Relaxed structures from a DFT study of Si on W's site at the stacking fault on (110) in WSi2 (I4/mmm)

They can include metastable forms and reference structures, such as a clean host or a free molecule. Learned potentials proposed many of the starting structures, and made any amorphous part.

A guest at one site (Si89W43), relaxed in r2SCAN:
132
Lattice="9.0289 0 0 4.4602 7.8503 0 -2.2572 0 24.9182" pbc="T T T"
Si 1.113 0.651 1.168
Si 5.628 0.651 1.167
W 3.371 1.965 1.169
W 7.886 1.965 1.17
Si 5.63 3.279 1.168
Si 10.144 3.279 1.167
Si 3.343 4.576 1.167
Si 7.858 4.576 1.168
W 5.602 5.89 1.169
W 10.116 5.89 1.172
Si 7.86 7.204 1.167
Si 12.374 7.204 1.168
W -0.001 0.003 3.441
W 4.515 0.003 3.442
Si 2.259 1.319 3.434
Si 6.773 1.317 3.439
Si 4.484 2.613 3.435
Si 8.999 2.614 3.438
W 2.229 3.929 3.442
W 6.745 3.928 3.441
Si 4.488 5.244 3.436
Si 9.004 5.243 3.441
Si 6.716 6.539 3.437
Si 11.229 6.54 3.442
Si 1.108 0.648 5.701
Si 5.628 0.651 5.706
W 3.372 1.966 5.711
W 7.886 1.966 5.712
Si 5.637 3.284 5.699
Si 10.143 3.281 5.703
Si 3.344 4.578 5.7
Si 7.856 4.575 5.719
W 5.603 5.892 5.706
W 10.116 5.892 5.728
Si 7.861 7.207 5.701
Si 12.377 7.208 5.719
W 0.008 0.005 7.976
W 4.525 0.01 7.989
Si 2.234 1.32 7.959
Si 6.781 1.312 7.982
Si 4.504 2.63 7.954
Si 8.993 2.623 7.984
W 2.216 3.933 7.973
W 6.737 3.929 7.974
Si 4.485 5.247 7.972
Si 8.995 5.232 7.991
Si 6.718 6.538 7.973
Si 11.239 6.551 7.991
Si 3.409 1.901 10.02
Si 3.363 4.525 10.22
W 5.604 5.884 10.229
W 10.116 5.887 10.243
Si 7.845 7.212 10.231
Si 5.71 0.604 10.268
Si 1.18 0.653 10.283
W 7.89 1.961 10.251
Si 1.065 3.305 10.265
Si 5.573 3.269 10.279
Si 7.87 4.576 10.254
Si 3.346 7.185 10.252
Si 3.377 0.689 12.396
Si 3.362 3.224 12.381
Si 7.922 0.613 12.475
W 1.094 1.943 12.501
W 5.646 1.975 12.495
Si 7.851 3.304 12.475
Si 5.625 4.567 12.491
Si 10.143 4.567 12.496
W 3.34 5.868 12.485
W 7.862 5.9 12.489
Si 5.577 7.201 12.491
Si 10.088 7.202 12.498
W 2.252 0.003 14.733
Si -0.01 1.32 14.741
Si 4.515 1.307 14.728
Si 2.228 2.616 14.727
Si 6.752 2.602 14.74
W 4.491 3.919 14.731
W 8.995 3.932 14.743
Si 2.235 5.229 14.738
Si 6.745 5.239 14.74
Si 4.457 6.532 14.738
Si 8.968 6.543 14.741
W 11.237 7.84 14.742
Si -1.146 0.644 17.01
Si 3.366 0.648 17.003
W 1.114 1.962 17.004
W 5.629 1.961 17.003
Si 3.376 3.276 17.003
Si 7.888 3.279 17.01
Si 1.085 4.571 17.009
Si 5.596 4.57 17.002
W 3.345 5.885 17.008
W 7.858 5.889 17.009
Si 5.607 7.203 17.003
Si 10.118 7.202 17.009
W 2.256 0 19.277
W 6.771 0 19.278
Si 0.002 1.315 19.275
Si 4.515 1.314 19.275
Si 2.228 2.611 19.275
Si 6.741 2.61 19.275
W 4.487 3.924 19.278
W 9.001 3.925 19.277
Si 2.232 5.239 19.276
Si 6.745 5.24 19.276
Si 4.458 6.535 19.276
Si 8.972 6.536 19.277
Si -1.144 0.649 21.546
Si 3.37 0.649 21.545
W 1.115 1.963 21.547
W 5.629 1.963 21.548
Si 3.373 3.278 21.545
Si 7.887 3.278 21.546
Si 1.086 4.574 21.546
Si 5.6 4.574 21.546
W 3.344 5.889 21.548
W 7.859 5.888 21.547
Si 5.603 7.203 21.546
Si 10.117 7.203 21.546
W 2.257 0.002 23.817
W 6.771 0.002 23.818
Si 0.001 1.316 23.816
Si 4.515 1.316 23.816
Si 2.228 2.612 23.815
Si 6.742 2.612 23.816
W 4.486 3.927 23.818
W 9.001 3.927 23.817
Si 2.231 5.241 23.816
Si 6.745 5.241 23.816
Si 4.458 6.538 23.815
Si 8.972 6.537 23.816

A guest at one site (Si89W43), relaxed in r2SCAN:
132
Lattice="9.0289 0 0 4.4602 7.8503 0 -2.2572 0 24.9182" pbc="T T T"
Si 1.117 0.65 1.147
Si 12.371 7.2 1.146
Si 5.627 0.648 1.159
W 3.377 1.965 1.164
W 7.885 1.964 1.171
Si 5.631 3.277 1.163
Si 10.145 3.277 1.159
Si 3.343 4.573 1.159
Si 7.857 4.572 1.163
W 5.603 5.886 1.171
W 10.112 5.885 1.164
Si 7.861 7.202 1.159
W -0.001 0 3.417
W 4.514 0 3.435
Si 2.272 1.322 3.402
Si 6.768 1.313 3.428
Si 4.491 2.614 3.44
Si 9.002 2.614 3.426
W 2.23 3.925 3.435
Si 4.486 5.236 3.426
Si 8.997 5.236 3.44
Si 6.72 6.537 3.428
Si 11.216 6.528 3.401
W 6.744 3.925 3.469
Si 1.165 0.681 5.567
Si 12.321 7.168 5.566
Si 5.616 0.656 5.711
W 7.901 1.933 5.734
W 3.373 1.964 5.698
Si 5.629 3.276 5.724
Si 10.141 3.287 5.708
Si 3.348 4.563 5.707
Si 7.859 4.573 5.724
W 5.587 5.917 5.734
W 10.114 5.885 5.697
Si 7.872 7.193 5.711
Si 4.455 7.845 7.579
W 4.515 0 8.001
Si 2.233 1.304 7.975
Si 6.768 1.331 8.022
Si 4.476 2.613 7.99
Si 8.996 2.616 8.023
W 2.23 3.925 7.984
W 6.745 3.925 8.011
Si 4.494 5.233 8.024
Si 9.014 5.236 7.989
Si 6.722 6.519 8.022
Si 11.255 6.545 7.972
W 3.346 1.948 10.247
W 10.147 5.904 10.247
Si 1.079 0.641 10.253
Si 5.66 0.65 10.268
W 7.901 1.978 10.272
Si 1.096 3.282 10.268
Si 5.578 3.277 10.254
Si 3.367 4.569 10.269
Si 7.914 4.574 10.254
W 5.59 5.873 10.271
Si 3.383 7.21 10.252
Si 7.832 7.201 10.268
Si 3.396 0.643 12.484
Si 7.91 0.643 12.489
W 1.111 1.967 12.493
W 5.622 1.963 12.49
Si 3.343 3.276 12.484
Si 7.851 3.285 12.486
Si 5.64 4.566 12.486
Si 10.147 4.574 12.484
W 3.35 5.883 12.494
W 7.868 5.888 12.489
Si 5.581 7.208 12.489
Si 10.093 7.208 12.484
W 6.77 0.002 14.738
Si 0.004 1.311 14.743
Si 4.515 1.313 14.745
Si 2.228 2.612 14.744
Si 6.742 2.613 14.745
W 4.488 3.926 14.735
W 9.002 3.926 14.736
Si 2.232 5.239 14.744
Si 6.748 5.238 14.745
Si 4.457 6.54 14.744
Si 8.974 6.538 14.744
W 6.72 7.849 14.739
Si -1.146 0.647 17.013
Si 3.368 0.647 17.013
W 1.115 1.963 17.007
W 5.63 1.963 17.006
Si 3.377 3.279 17.012
Si 7.891 3.279 17.011
Si 1.084 4.572 17.012
Si 5.598 4.572 17.012
W 3.345 5.888 17.006
W 7.86 5.888 17.007
Si 5.606 7.204 17.012
Si 10.121 7.204 17.013
W 2.257 0 19.278
W 6.772 0 19.276
Si 0.003 1.315 19.277
Si 4.517 1.315 19.278
Si 2.228 2.611 19.278
Si 6.743 2.611 19.278
W 4.487 3.925 19.277
W 9.002 3.925 19.278
Si 2.232 5.24 19.278
Si 6.747 5.24 19.277
Si 4.458 6.536 19.278
Si 8.972 6.536 19.278
Si -1.143 0.648 21.544
Si 3.371 0.649 21.544
W 1.115 1.963 21.546
W 5.63 1.962 21.546
Si 3.374 3.277 21.545
Si 7.888 3.277 21.544
Si 1.087 4.574 21.544
Si 5.601 4.573 21.545
W 3.345 5.888 21.546
W 7.859 5.887 21.546
Si 5.603 7.202 21.544
Si 10.117 7.202 21.544
W 2.257 0 23.815
W 6.771 0 23.815
Si 0.003 1.315 23.809
Si 4.515 1.315 23.811
Si 2.23 2.612 23.81
Si 6.743 2.612 23.81
W 4.487 3.925 23.816
W 9.001 3.925 23.815
Si 2.231 5.239 23.811
Si 6.744 5.238 23.81
Si 4.459 6.535 23.81
Si 8.971 6.535 23.809

A guest at one site (Si89W43), relaxed in r2SCAN:
132
Lattice="9.0289 0 0 4.4602 7.8503 0 -2.2572 0 24.9182" pbc="T T T"
Si 1.118 0.65 1.137
W 3.385 1.97 1.142
Si 5.659 3.293 1.12
Si 5.644 0.654 1.154
W 7.901 1.967 1.164
Si 10.154 3.282 1.154
Si 3.358 4.583 1.154
Si 7.879 4.585 1.163
W 5.613 5.897 1.163
W 10.131 5.895 1.197
Si 7.87 7.206 1.154
Si 12.386 7.208 1.169
Si 2.241 1.304 3.315
Si 4.566 2.658 3.282
W 0.027 0.015 3.446
Si 6.793 1.314 3.431
Si 9.008 2.626 3.443
W 6.765 3.939 3.407
Si 4.498 5.256 3.433
Si 6.733 6.535 3.444
W 4.514 0.025 3.458
W 2.251 3.912 3.46
Si 9.014 5.246 3.453
Si 11.246 6.544 3.454
Si 3.504 2.032 5.287
Si 5.639 0.608 5.749
W 7.878 1.96 5.727
Si 5.637 3.279 5.673
Si 7.856 4.572 5.71
W 5.595 5.88 5.726
W 10.114 5.886 5.729
Si 12.388 7.207 5.721
Si 1.14 0.667 5.752
Si 10.146 3.282 5.753
Si 3.31 4.595 5.752
Si 7.869 7.202 5.752
Si 2.269 1.317 7.976
Si 6.753 1.3 8.005
Si 4.416 2.577 7.991
Si 8.976 2.606 8.01
W 2.207 3.92 8.02
W 6.7 3.902 7.977
Si 4.469 5.224 8.005
Si 8.967 5.221 7.989
Si 6.698 6.526 8.007
Si 11.228 6.534 7.991
W 4.446 7.843 8.003
W 8.958 7.835 8.016
Si 1.133 0.643 10.238
Si 5.582 3.264 10.24
W 10.099 5.879 10.228
Si 5.643 0.639 10.269
W 3.357 1.951 10.28
W 7.868 1.956 10.254
Si 1.065 3.271 10.265
Si 3.364 4.56 10.269
Si 7.856 4.561 10.257
W 5.589 5.876 10.26
Si 3.31 7.199 10.253
Si 7.81 7.196 10.267
Si 3.39 0.639 12.488
Si 7.903 0.64 12.482
W 1.1 1.96 12.486
W 5.621 1.954 12.488
Si 3.334 3.273 12.488
Si 7.85 3.274 12.484
Si 5.62 4.558 12.482
Si 10.129 4.57 12.48
W 3.33 5.885 12.484
W 7.852 5.879 12.487
Si 5.564 7.204 12.482
Si 10.082 7.193 12.482
Si -0.006 1.309 14.743
Si 4.511 1.308 14.743
Si 2.219 2.609 14.741
Si 6.737 2.608 14.743
W 4.481 3.921 14.735
W 8.995 3.922 14.737
Si 2.226 5.234 14.743
Si 6.739 5.234 14.743
Si 4.452 6.534 14.741
Si 8.965 6.534 14.743
W 6.71 7.847 14.735
W 11.226 7.846 14.737
Si -1.149 0.645 17.009
Si 3.365 0.645 17.01
W 1.112 1.96 17.004
W 5.627 1.961 17.005
Si 3.374 3.277 17.009
Si 7.889 3.278 17.01
Si 1.081 4.57 17.01
Si 5.595 4.57 17.009
W 3.342 5.885 17.004
W 7.856 5.887 17.003
Si 5.604 7.202 17.01
Si 10.119 7.202 17.009
W 2.259 0.001 19.275
W 6.773 0 19.275
Si 0.004 1.316 19.274
Si 4.518 1.316 19.274
Si 2.23 2.611 19.273
Si 6.744 2.611 19.274
W 4.49 3.926 19.275
W 9.004 3.926 19.275
Si 2.234 5.241 19.274
Si 6.749 5.241 19.274
Si 4.46 6.536 19.274
Si 8.974 6.536 19.274
Si -1.139 0.65 21.539
Si 3.377 0.651 21.539
W 1.121 1.966 21.544
W 5.635 1.966 21.545
Si 3.381 3.281 21.538
Si 7.893 3.281 21.54
Si 1.092 4.577 21.54
Si 5.609 4.578 21.538
W 3.351 5.891 21.545
W 7.866 5.891 21.545
Si 5.61 7.205 21.54
Si 10.122 7.204 21.541
W 2.268 0.003 23.818
W 6.777 0.003 23.812
Si 0.006 1.317 23.795
Si 4.526 1.319 23.807
Si 2.241 2.618 23.792
Si 6.753 2.616 23.805
W 4.503 3.934 23.809
W 9.01 3.932 23.818
Si 2.241 5.246 23.807
Si 6.758 5.246 23.809
Si 4.468 6.542 23.805
Si 8.982 6.54 23.811

A guest at one site (Si89W43), relaxed in r2SCAN:
132
Lattice="9.0289 0 0 4.4602 7.8503 0 -2.2572 0 24.9182" pbc="T T T"
Si 1.128 0.677 1.168
Si 5.587 0.654 1.168
W 7.863 1.979 1.168
Si 3.15 2.344 1.155
Si 5.599 3.279 1.167
Si 10.006 3.371 1.168
Si 7.814 4.618 1.167
Si 3.331 4.741 1.168
W 5.6 5.916 1.168
W 10.115 5.892 1.17
Si 7.876 7.241 1.168
Si 12.358 7.263 1.167
W 0.028 0.008 3.438
Si 6.779 1.299 3.446
W 2.239 3.909 3.415
W 6.724 3.905 3.437
Si 8.988 5.229 3.433
Si 6.726 6.524 3.446
Si 11.248 6.544 3.433
Si 2.293 1.295 3.479
Si 4.486 2.571 3.48
Si 8.995 2.612 3.452
Si 4.49 5.245 3.452
W 8.986 7.832 3.451
Si 1.118 0.642 5.713
Si 5.632 0.644 5.721
W 3.376 1.956 5.734
W 7.893 1.958 5.717
Si 5.635 3.27 5.713
Si 10.155 3.269 5.714
Si 3.346 4.561 5.714
Si 7.857 4.563 5.711
W 5.604 5.881 5.718
W 10.123 5.879 5.683
Si 7.863 7.198 5.721
Si 12.386 7.199 5.711
Si 2.262 1.305 7.99
Si 6.778 1.306 7.986
Si 4.491 2.607 7.99
Si 9.005 2.606 7.983
W 2.232 3.922 7.982
W 6.75 3.918 7.982
Si 4.494 5.229 7.984
Si 9.009 5.231 7.98
Si 6.719 6.531 7.986
Si 11.233 6.53 7.98
W 4.463 7.843 7.982
W 8.981 7.839 7.981
Si 1.143 0.639 10.247
Si 5.658 0.639 10.247
W 3.377 1.956 10.237
W 7.891 1.956 10.238
Si 1.094 3.273 10.245
Si 5.61 3.272 10.247
Si 3.373 4.565 10.247
Si 7.889 4.565 10.244
W 5.606 5.881 10.238
W 10.121 5.881 10.238
Si 3.324 7.196 10.244
Si 7.839 7.197 10.247
Si 3.4 0.64 12.474
Si 7.916 0.639 12.472
W 1.118 1.956 12.474
W 5.633 1.956 12.477
Si 3.35 3.272 12.473
Si 7.865 3.273 12.472
Si 5.631 4.565 12.473
Si 10.145 4.565 12.473
W 3.349 5.881 12.476
W 7.862 5.881 12.475
Si 5.582 7.197 12.473
Si 10.094 7.197 12.473
Si 0.006 1.306 14.734
Si 4.52 1.305 14.734
Si 2.231 2.606 14.734
Si 6.746 2.606 14.734
W 4.491 3.918 14.73
W 9.006 3.918 14.728
Si 2.235 5.231 14.734
Si 6.75 5.231 14.735
Si 4.461 6.531 14.734
Si 8.975 6.531 14.735
W 6.721 7.844 14.729
W 11.235 7.843 14.729
Si -1.144 0.64 17.002
Si 3.371 0.639 17.003
W 1.118 1.956 16.999
W 5.633 1.956 16.999
Si 3.381 3.273 17.002
Si 7.895 3.273 17.002
Si 1.086 4.565 17.003
Si 5.602 4.565 17.004
W 3.348 5.881 17
W 7.863 5.881 16.999
Si 5.611 7.197 17.002
Si 10.124 7.197 17.004
Si 0.005 1.309 19.262
Si 4.521 1.31 19.268
Si 2.232 2.605 19.263
Si 6.747 2.604 19.27
W 4.492 3.92 19.275
W 9.003 3.923 19.276
Si 2.236 5.233 19.27
Si 6.752 5.235 19.273
Si 4.461 6.529 19.268
Si 8.975 6.528 19.273
W 6.723 7.84 19.276
W 11.234 7.843 19.275
Si -1.137 0.645 21.537
Si 3.376 0.647 21.531
W 1.119 1.957 21.524
W 5.634 1.959 21.541
Si 3.374 3.27 21.538
Si 7.894 3.269 21.538
Si 1.091 4.564 21.538
Si 5.602 4.566 21.541
W 3.346 5.882 21.541
Si 5.602 7.197 21.531
Si 10.124 7.198 21.541
W 7.864 5.88 21.578
W 6.799 0.01 23.818
Si 0.033 1.294 23.767
Si 4.52 1.3 23.807
Si 2.231 2.574 23.767
Si 6.738 2.614 23.801
W 4.466 3.906 23.819
W 9.011 3.91 23.842
Si 2.232 5.246 23.801
Si 6.73 5.23 23.821
Si 4.47 6.525 23.807
Si 8.99 6.546 23.821
W 6.728 7.833 23.807

A guest at one site (Si89W43), relaxed in r2SCAN:
132
Lattice="9.0289 0 0 4.4602 7.8503 0 -2.2572 0 24.9182" pbc="T T T"
Si 5.621 0.643 1.229
Si 1.112 0.655 1.179
W 3.374 1.959 1.166
W 7.866 1.951 1.169
Si 5.626 3.282 1.179
Si 10.132 3.269 1.162
Si 3.357 4.581 1.162
Si 7.864 4.568 1.179
W 5.623 5.899 1.169
W 10.115 5.891 1.166
Si 7.869 7.206 1.229
Si 12.378 7.194 1.179
W 0 0 3.446
Si 6.773 1.314 3.449
Si 8.998 2.609 3.443
W 2.23 3.925 3.41
W 6.745 3.925 3.446
Si 4.491 5.241 3.442
Si 6.717 6.536 3.449
W 4.515 0 3.464
Si 2.259 1.311 3.452
Si 4.489 2.609 3.453
Si 9.001 5.241 3.452
Si 11.231 6.539 3.453
Si 1.111 0.646 5.716
Si 5.627 0.647 5.722
W 3.37 1.966 5.714
W 7.889 1.964 5.715
Si 5.635 3.278 5.716
Si 10.15 3.28 5.711
Si 3.34 4.571 5.711
Si 7.855 4.572 5.716
W 5.601 5.887 5.715
W 10.119 5.884 5.714
Si 7.863 7.203 5.722
Si 12.379 7.205 5.716
W 0 0 7.986
W 4.514 0 7.985
Si 2.26 1.313 7.983
Si 6.775 1.313 7.984
Si 4.485 2.613 7.983
Si 9 2.613 7.981
W 2.23 3.925 7.985
W 6.745 3.925 7.986
Si 4.489 5.237 7.981
Si 9.005 5.237 7.983
Si 6.715 6.538 7.983
Si 11.23 6.537 7.983
Si 1.141 0.646 10.243
Si 5.654 0.646 10.244
W 3.373 1.962 10.239
W 7.887 1.963 10.238
Si 1.091 3.279 10.243
Si 5.604 3.278 10.244
Si 3.37 4.571 10.243
Si 7.885 4.572 10.244
W 5.602 5.888 10.237
W 10.117 5.888 10.239
Si 3.32 7.204 10.244
Si 7.835 7.204 10.244
Si 3.397 0.647 12.469
Si 7.912 0.647 12.469
W 1.115 1.962 12.474
W 5.629 1.963 12.476
Si 3.347 3.279 12.469
Si 7.862 3.279 12.47
Si 5.628 4.572 12.469
Si 10.141 4.571 12.47
W 3.345 5.887 12.475
W 7.859 5.888 12.474
Si 5.577 7.204 12.469
Si 10.091 7.204 12.47
W 2.258 0 14.728
W 6.772 0 14.727
Si 0.002 1.313 14.73
Si 4.517 1.313 14.729
Si 2.227 2.613 14.73
Si 6.743 2.613 14.732
W 4.487 3.925 14.727
W 9.002 3.925 14.728
Si 2.231 5.237 14.731
Si 6.747 5.237 14.73
Si 4.457 6.538 14.729
Si 8.972 6.537 14.73
Si -1.147 0.646 16.997
Si 3.369 0.647 16.991
W 1.112 1.966 16.999
W 5.631 1.964 16.998
Si 3.377 3.278 16.997
Si 7.892 3.28 17.002
Si 1.082 4.571 17.002
Si 5.597 4.572 16.997
W 3.343 5.886 16.998
W 7.861 5.884 16.999
Si 5.605 7.203 16.991
Si 10.121 7.205 16.997
W 2.257 0 19.249
W 6.771 0 19.267
Si 0.001 1.312 19.26
Si 4.515 1.314 19.264
Si 2.231 2.609 19.26
Si 6.741 2.61 19.27
W 4.487 3.925 19.267
W 9.001 3.925 19.303
Si 2.234 5.241 19.27
Si 6.743 5.241 19.26
Si 4.459 6.536 19.264
Si 8.973 6.539 19.261
Si 3.363 0.644 21.484
Si -1.146 0.656 21.534
W 1.117 1.96 21.547
W 5.609 1.951 21.543
Si 3.368 3.283 21.534
Si 5.606 4.568 21.534
W 3.365 5.9 21.544
W 7.858 5.891 21.547
Si 5.611 7.207 21.484
Si 10.12 7.195 21.534
Si 7.875 3.269 21.551
Si 1.1 4.581 21.551
Si 2.257 0 23.816
W 6.772 0 23.816
Si -0.02 1.346 23.816
Si 4.506 1.309 23.815
Si 2.212 2.645 23.816
Si 6.737 2.607 23.815
W 4.487 3.925 23.816
W 9.002 3.925 23.816
Si 2.237 5.243 23.816
Si 6.763 5.205 23.815
Si 4.469 6.542 23.816
Si 8.995 6.504 23.816
